Relaxed crystal structures

ScPtAl (Pnma), relaxed in r2SCAN:
{"group": "Pnma", "cell": {"a": 6.453, "b": 4.31, "c": 7.534}, "sites": [["Sc", "4c", 0.0259, 0.25, 0.1833], ["Pt", "4c", 0.2623, 0.25, 0.8849], ["Al", "4c", 0.1504, 0.25, 0.5621]]}

Sc2Al (P63/mmc), relaxed in r2SCAN:
{"group": "P6_3/mmc", "cell": {"a": 4.891, "c": 6.167}, "sites": [["Sc", "2a", 0, 0, 0], ["Sc", "2c", "1/3", "2/3", 0.25], ["Al", "2d", "1/3", "2/3", 0.75]]}

ScZnAl2 (P4/mmm), relaxed in r2SCAN:
{"group": "P4/mmm", "cell": {"a": 4.07, "c": 4.049}, "sites": [["Sc", "1a", 0, 0, 0], ["Zn", "1c", 0.5, 0.5, 0], ["Al", "2e", 0, 0.5, 0.5]]}

Sc4ZnAl3 (R-3m), relaxed in r2SCAN:
{"group": "R-3m", "cell": {"a": 4.757, "c": 23.313}, "sites": [["Sc", "6c", 0, 0, 0.1232], ["Sc", "6c", 0, 0, 0.3732], ["Zn", "3a", 0, 0, 0], ["Al", "3b", 0, 0, 0.5], ["Al", "6c", 0, 0, 0.2494]]}

Sc4ZnAl3 (Im-3m), relaxed in r2SCAN:
{"group": "Im-3m", "cell": {"a": 6.73}, "sites": [["Zn", "2a", 0, 0, 0], ["Al", "6b", 0, 0.5, 0.5], ["Sc", "8c", 0.25, 0.25, 0.25]]}

Sc11Cu4Al9 (Cmmm), relaxed in r2SCAN:
{"group": "Cmmm", "cell": {"a": 13.31, "b": 20.036, "c": 3.295}, "sites": [["Sc", "2a", 0, 0, 0], ["Sc", "4g", 0.3048, 0, 0], ["Sc", "4i", 0, 0.1608, 0], ["Sc", "4i", 0, 0.3701, 0], ["Sc", "8p", 0.2371, 0.1744, 0], ["Cu", "8q", 0.153, 0.3989, 0.5], ["Al", "2c", 0.5, 0, 0.5], ["Al", "8q", 0.1038, 0.2649, 0.5], ["Al", "8q", 0.1463, 0.0709, 0.5]]}
